Relaxed structures: Im-3m Li(100) on P63/mmc Ta4AlC3(0001)

11 cells of Li(100) on 16 of Ta4AlC3(0001), with [01-3] along [7-5-20]; the film is strained by +2.4% and −0.9% in the plane and −1.2% along its normal. The learned potential PET-MAD placed the film on the substrate, for up to three pairs of terminations. DFT then relaxed up to 6 Å on each side of the interface, with the rest of the substrate held and the rest of the film rigid, and the same atoms of each slab alone.

The interface (Al16C48Li77Ta64), relaxed in r2SCAN+rVV10:
205
Lattice="-3.1185 10.8026 0 -12.4738 0 0 0 0 35.84" pbc="T T F"
Al -10.914 0.896 6.959
Al -7.796 0.896 6.959
Al -4.677 0.896 6.959
Al -1.559 0.896 6.959
Al -12.473 3.596 6.959
Al -9.355 3.596 6.959
Al -6.237 3.596 6.959
Al -3.118 3.596 6.959
Al -14.033 6.297 6.959
Al -10.914 6.297 6.959
Al -7.796 6.297 6.959
Al -4.677 6.297 6.959
Al -12.473 8.998 6.959
Al -9.355 8.998 6.959
Al -6.237 8.998 6.959
Al -3.118 8.998 6.959
Ta -9.359 0.004 9.153
Ta -6.241 0.004 9.153
Ta -3.122 0.004 9.153
Ta -0.004 0.004 9.153
Ta -10.918 2.704 9.153
Ta -7.8 2.704 9.153
Ta -4.681 2.704 9.153
Ta -1.563 2.704 9.153
Ta -12.477 5.405 9.153
Ta -9.359 5.405 9.153
Ta -6.241 5.405 9.153
Ta -3.122 5.405 9.153
Ta -14.037 8.106 9.153
Ta -10.918 8.106 9.153
Ta -7.8 8.106 9.153
Ta -4.681 8.106 9.153
C -12.476 1.801 10.346
C -9.357 1.801 10.346
C -6.239 1.801 10.346
C -3.12 1.801 10.346
C -10.917 4.502 10.346
C -7.798 4.502 10.346
C -4.68 4.502 10.346
C -1.561 4.502 10.346
C -12.476 7.203 10.346
C -9.357 7.203 10.346
C -6.239 7.203 10.346
C -3.12 7.203 10.346
C -14.035 9.903 10.346
C -10.917 9.903 10.346
C -7.798 9.903 10.346
C -4.68 9.903 10.346
Ta -10.916 0.899 11.633
Ta -7.797 0.899 11.633
Ta -4.679 0.899 11.633
Ta -1.56 0.899 11.633
Ta -12.475 3.6 11.633
Ta -9.357 3.6 11.633
Ta -6.238 3.6 11.633
Ta -3.12 3.6 11.633
Ta -14.034 6.3 11.633
Ta -10.916 6.3 11.633
Ta -7.797 6.3 11.633
Ta -4.679 6.3 11.633
Ta -12.475 9.001 11.633
Ta -9.357 9.001 11.633
Ta -6.238 9.001 11.633
Ta -3.12 9.001 11.633
C -10.919 2.7 12.949
C -9.357 5.402 12.948
C -10.919 8.102 12.948
C -12.479 10.801 12.949
C -6.237 0.001 12.953
C -3.119 0.001 12.956
C -0.006 0 12.955
C -7.797 2.701 12.95
C -4.678 2.702 12.955
C -1.564 2.702 12.956
C -12.48 5.402 12.951
C -6.236 5.404 12.954
C -3.121 5.402 12.957
C -14.04 8.101 12.954
C -7.796 8.104 12.953
C -4.679 8.102 12.957
Ta -12.483 1.803 14.297
Ta -9.363 1.802 14.286
Ta -6.239 1.804 14.297
Ta -3.126 1.804 14.304
Ta -10.925 4.505 14.285
Ta -7.798 4.505 14.29
Ta -4.684 4.508 14.304
Ta -1.566 4.506 14.302
Ta -12.485 7.205 14.291
Ta -9.359 7.207 14.287
Ta -6.241 7.209 14.302
Ta -3.127 7.206 14.306
Ta -14.042 9.905 14.294
Ta -10.923 9.907 14.289
Ta -7.799 9.91 14.302
Ta -4.687 9.906 14.305
C -10.918 0.906 15.578
C -7.802 0.905 15.574
C -4.687 0.901 15.594
C -1.56 0.9 15.595
C -12.472 3.606 15.584
C -9.357 3.608 15.561
C -6.244 3.603 15.585
C -3.125 3.601 15.593
C -14.03 6.306 15.594
C -10.918 6.31 15.564
C -7.805 6.309 15.575
C -4.689 6.301 15.596
C -12.479 9.012 15.573
C -9.363 9.011 15.575
C -6.248 9.005 15.596
C -3.12 9.003 15.597
Ta -9.359 0.007 16.748
Ta -10.895 2.711 16.744
Ta -7.816 2.706 16.747
Ta -9.369 5.405 16.734
Ta -10.926 8.108 16.737
Ta -12.46 0.007 16.764
Ta -6.26 0.002 16.761
Ta -3.125 0.005 16.765
Ta -4.691 2.697 16.763
Ta -1.551 2.707 16.76
Ta -12.449 5.409 16.764
Ta -6.269 5.394 16.761
Ta -3.113 5.404 16.761
Ta -14.014 8.114 16.767
Ta -7.826 8.098 16.76
Ta -4.683 8.101 16.764
Li -12.535 2.059 19.121
Li -4.676 5.608 19.142
Li -10.151 6.752 19.137
Li -7.238 1.197 19.219
Li -3.077 2.712 19.214
Li -8.532 4.08 19.177
Li -1.608 4.859 19.162
Li -3.187 7.706 19.216
Li -6.14 8.677 19.18
Li -11.554 9.571 19.194
Li -9.798 1.562 19.253
Li -11.228 4.305 19.335
Li -9.005 9.128 19.272
Li -4.652 10.768 19.313
Li -4.481 0.502 19.379
Li -5.895 3.366 19.367
Li -7.435 6.42 19.373
Li -12.812 7.166 19.363
Li -14.308 9.994 19.357
Li -3.268 4.941 21.405
Li -5.192 7.306 21.43
Li -1.233 2.646 21.474
Li -6.368 4.789 21.845
Li -12.627 5.212 21.811
Li -6.747 0.546 21.925
Li -11.187 1.035 21.888
Li -8.912 3.223 21.864
Li -9.962 6.522 21.878
Li -7.773 8.763 21.909
Li -12.162 9.211 21.932
Li -4.098 2.105 21.979
Li -2.351 7.777 21.963
Li -4.814 10.326 22.077
Li -4.086 0.001 24.062
Li -8.906 0.983 24.062
Li -1.251 1.965 24.062
Li -6.071 2.947 24.062
Li -10.89 3.929 24.062
Li -3.236 4.911 24.062
Li -8.055 5.893 24.062
Li -12.875 6.875 24.062
Li -5.22 7.857 24.062
Li -10.04 8.839 24.062
Li -14.859 9.821 24.062
Li -6.498 0.495 25.727
Li -11.318 1.477 25.727
Li -3.663 2.459 25.727
Li -8.483 3.441 25.727
Li -13.302 4.423 25.727
Li -5.648 5.405 25.727
Li -10.467 6.387 25.727
Li -2.813 7.37 25.727
Li -7.632 8.351 25.727
Li -12.452 9.334 25.727
Li -4.797 10.316 25.727
Li -4.089 0.009 27.375
Li -8.909 0.991 27.375
Li -1.254 1.973 27.375
Li -6.074 2.955 27.375
Li -10.893 3.937 27.375
Li -3.239 4.92 27.375
Li -8.058 5.902 27.375
Li -12.878 6.884 27.375
Li -5.223 7.866 27.375
Li -10.043 8.848 27.375
Li -14.862 9.83 27.375
Li -6.503 0.502 29.202
Li -11.322 1.484 29.202
Li -3.668 2.466 29.202
Li -8.488 3.448 29.202
Li -13.307 4.43 29.202
Li -5.652 5.412 29.202
Li -10.472 6.394 29.202
Li -2.818 7.376 29.202
Li -7.637 8.358 29.202
Li -12.456 9.34 29.202
Li -4.802 10.322 29.202

The strained slab of Im-3m Li(100) alone (Li77), relaxed in r2SCAN+rVV10:
77
Lattice="-3.1185 10.8026 0 -12.4738 0 0 0 0 24" pbc="T T F"
Li -6.46 0.607 6.888
Li -11.32 1.576 6.872
Li -3.646 2.576 6.884
Li -8.472 3.543 6.869
Li -13.279 4.537 6.883
Li -5.638 5.513 6.873
Li -10.445 6.494 6.892
Li -2.798 7.486 6.862
Li -7.627 8.454 6.896
Li -12.415 9.444 6.873
Li -4.821 10.425 6.886
Li -4.07 0.107 8.715
Li -8.892 1.094 8.69
Li -1.237 2.078 8.704
Li -6.053 3.066 8.698
Li -10.87 4.024 8.7
Li -3.217 5.036 8.691
Li -8.035 5.989 8.701
Li -12.861 6.994 8.696
Li -5.197 7.958 8.698
Li -10.026 8.953 8.71
Li -14.838 9.925 8.685
Li -6.484 0.605 10.347
Li -11.294 1.571 10.347
Li -3.642 2.566 10.346
Li -8.46 3.542 10.347
Li -13.28 4.529 10.342
Li -10.448 6.486 10.335
Li -2.79 7.477 10.349
Li -7.61 8.448 10.342
Li -12.433 9.44 10.347
Li -4.765 10.416 10.34
Li -5.619 5.507 10.353
Li -4.064 0.103 11.997
Li -8.884 1.085 11.997
Li -1.229 2.067 11.997
Li -6.049 3.049 11.997
Li -10.868 4.031 11.997
Li -3.214 5.013 11.997
Li -8.033 5.995 11.997
Li -12.853 6.977 11.997
Li -5.198 7.959 11.997
Li -10.018 8.941 11.997
Li -14.837 9.924 11.997
Li -6.476 0.597 13.663
Li -11.295 1.579 13.663
Li -3.641 2.561 13.663
Li -8.461 3.543 13.663
Li -13.28 4.525 13.663
Li -5.626 5.508 13.663
Li -10.445 6.489 13.663
Li -2.791 7.472 13.663
Li -7.61 8.454 13.663
Li -12.429 9.436 13.663
Li -4.775 10.418 13.663
Li -4.067 0.111 15.311
Li -8.887 1.093 15.311
Li -1.232 2.075 15.311
Li -6.052 3.058 15.311
Li -10.871 4.04 15.311
Li -3.217 5.022 15.311
Li -8.036 6.004 15.311
Li -12.855 6.986 15.311
Li -5.201 7.968 15.311
Li -10.021 8.95 15.311
Li -14.84 9.932 15.311
Li -6.481 0.604 17.137
Li -11.3 1.586 17.137
Li -3.646 2.568 17.137
Li -8.465 3.55 17.137
Li -13.285 4.532 17.137
Li -5.63 5.514 17.137
Li -10.45 6.496 17.137
Li -2.795 7.478 17.137
Li -7.615 8.46 17.137
Li -12.434 9.442 17.137
Li -4.78 10.424 17.137

The interface (Al16C48Li77Ta64), relaxed in r2SCAN+rVV10:
205
Lattice="-3.1185 10.8026 0 -12.4738 0 0 0 0 35.84" pbc="T T F"
Ta -12.473 0.004 6.949
Ta -9.354 0.004 6.949
Ta -6.236 0.004 6.949
Ta -3.117 0.004 6.949
Ta -10.913 2.704 6.949
Ta -7.795 2.704 6.949
Ta -4.676 2.704 6.949
Ta -1.558 2.704 6.949
Ta -12.473 5.405 6.949
Ta -9.354 5.405 6.949
Ta -6.236 5.405 6.949
Ta -3.117 5.405 6.949
Ta -14.032 8.106 6.949
Ta -10.913 8.106 6.949
Ta -7.795 8.106 6.949
Ta -4.677 8.106 6.949
C -10.912 0.903 8.151
C -7.794 0.903 8.151
C -4.675 0.903 8.151
C -1.557 0.903 8.151
C -12.471 3.604 8.151
C -9.353 3.604 8.151
C -6.234 3.604 8.151
C -3.116 3.604 8.151
C -14.03 6.305 8.151
C -10.912 6.305 8.151
C -7.794 6.305 8.151
C -4.675 6.305 8.151
C -12.471 9.005 8.151
C -9.353 9.005 8.151
C -6.234 9.005 8.151
C -3.116 9.005 8.151
Ta -12.47 1.803 9.433
Ta -9.351 1.803 9.433
Ta -6.233 1.803 9.433
Ta -3.114 1.803 9.433
Ta -10.91 4.503 9.433
Ta -7.792 4.503 9.433
Ta -4.673 4.503 9.433
Ta -1.555 4.503 9.433
Ta -12.47 7.204 9.433
Ta -9.351 7.204 9.433
Ta -6.233 7.204 9.433
Ta -3.114 7.204 9.433
Ta -14.029 9.905 9.433
Ta -10.91 9.905 9.433
Ta -7.792 9.905 9.433
Ta -4.673 9.905 9.433
C -12.472 0 10.759
C -9.353 0 10.759
C -6.235 0 10.759
C -3.116 0 10.759
C -10.912 2.7 10.759
C -7.794 2.7 10.759
C -4.676 2.7 10.759
C -1.557 2.7 10.759
C -12.472 5.401 10.759
C -9.353 5.401 10.759
C -6.235 5.401 10.759
C -3.116 5.401 10.759
C -14.031 8.102 10.759
C -10.912 8.102 10.759
C -7.794 8.102 10.759
C -4.676 8.102 10.759
Ta -10.915 0.899 12.089
Ta -7.794 0.9 12.083
Ta -4.673 0.898 12.088
Ta -1.554 0.897 12.097
Ta -12.472 3.603 12.092
Ta -9.355 3.605 12.087
Ta -6.234 3.602 12.084
Ta -3.112 3.601 12.09
Ta -14.03 6.303 12.096
Ta -10.913 6.304 12.096
Ta -7.795 6.306 12.093
Ta -4.673 6.304 12.091
Ta -12.475 9 12.095
Ta -9.35 9.001 12.093
Ta -6.234 9.003 12.096
Ta -3.115 9.002 12.098
C -12.47 1.798 13.375
C -9.356 1.804 13.358
C -6.235 1.803 13.357
C -3.119 1.796 13.372
C -10.912 4.512 13.371
C -7.799 4.5 13.362
C -4.676 4.501 13.361
C -1.555 4.492 13.372
C -12.475 7.205 13.384
C -9.354 7.21 13.38
C -6.234 7.202 13.375
C -3.122 7.198 13.381
C -14.036 9.902 13.377
C -10.913 9.897 13.364
C -7.792 9.902 13.372
C -4.676 9.898 13.389
Ta -12.472 0.001 14.588
Ta -9.35 0.004 14.553
Ta -6.24 0.005 14.552
Ta -3.122 -0.001 14.585
Ta -10.911 2.712 14.558
Ta -7.795 2.701 14.56
Ta -4.682 2.702 14.564
Ta -1.56 2.688 14.578
Ta -12.478 5.399 14.577
Ta -9.35 5.408 14.573
Ta -6.239 5.394 14.558
Ta -3.117 5.386 14.568
Ta -14.044 8.103 14.584
Ta -10.916 8.108 14.589
Ta -7.788 8.107 14.581
Ta -4.681 8.095 14.592
Al -7.772 0.873 16.813
Al -10.762 1.011 16.786
Al -4.811 0.969 16.816
Al -12.496 3.572 16.841
Al -9.305 3.636 16.824
Al -6.27 3.599 16.834
Al -4.678 6.096 16.822
Al -14.066 6.303 16.846
Al -10.919 6.264 16.84
Al -12.548 9.059 16.848
Al -9.306 9.063 16.846
Al -1.575 0.836 16.89
Al -3.1 3.524 16.854
Al -7.72 6.333 16.851
Al -6.218 9.04 16.898
Al -3.187 9.013 16.885
Li -12.052 0.207 18.833
Li -10.911 8.147 18.823
Li -9.272 0.081 18.891
Li -3.53 0.231 18.93
Li -7.796 2.663 18.912
Li -10.857 2.789 18.889
Li -12.514 5.377 18.942
Li -9.305 5.429 18.877
Li -4.714 7.661 18.865
Li -6.342 0.025 19.014
Li -1.519 2.63 19.026
Li -4.733 2.758 18.983
Li -6.297 5.292 19.027
Li -3.064 5.319 18.962
Li -14.149 8.084 18.991
Li -7.805 8.106 19.039
Li -4.654 9.935 19.331
Li -10.851 6.371 21.087
Li -12.471 9.047 21.092
Li -9.342 3.639 21.204
Li -10.88 0.909 21.288
Li -8.021 0.922 21.519
Li -12.207 3.632 21.532
Li -4.661 6.336 21.48
Li -6.256 8.783 21.515
Li -4.632 0.548 21.644
Li -3.125 3.805 21.577
Li -9.547 8.95 21.591
Li -1.577 1.164 21.71
Li -6.202 3.235 21.668
Li -7.847 6.077 21.691
Li -13.799 6.369 21.687
Li -3.045 9.163 21.738
Li -6.814 0.221 23.901
Li -11.633 1.203 23.901
Li -3.979 2.185 23.901
Li -8.798 3.167 23.901
Li -13.618 4.149 23.901
Li -5.963 5.131 23.901
Li -10.783 6.113 23.901
Li -3.128 7.095 23.901
Li -7.948 8.077 23.901
Li -12.767 9.059 23.901
Li -5.113 10.041 23.901
Li -9.226 0.715 25.567
Li -1.571 1.697 25.567
Li -6.391 2.679 25.567
Li -11.21 3.661 25.567
Li -3.556 4.643 25.567
Li -8.375 5.625 25.567
Li -13.194 6.607 25.567
Li -5.54 7.589 25.567
Li -10.36 8.571 25.567
Li -15.179 9.553 25.567
Li -7.524 10.536 25.567
Li -6.817 0.229 27.215
Li -11.636 1.211 27.215
Li -3.982 2.193 27.215
Li -8.801 3.175 27.215
Li -13.621 4.157 27.215
Li -5.966 5.139 27.215
Li -10.786 6.122 27.215
Li -3.131 7.104 27.215
Li -7.951 8.086 27.215
Li -12.77 9.068 27.215
Li -5.116 10.05 27.215
Li -9.23 0.722 29.042
Li -1.576 1.704 29.042
Li -6.395 2.686 29.042
Li -11.215 3.668 29.042
Li -3.56 4.65 29.042
Li -8.38 5.632 29.042
Li -13.199 6.614 29.042
Li -5.545 7.596 29.042
Li -10.364 8.578 29.042
Li -15.184 9.56 29.042
Li -7.529 10.542 29.042
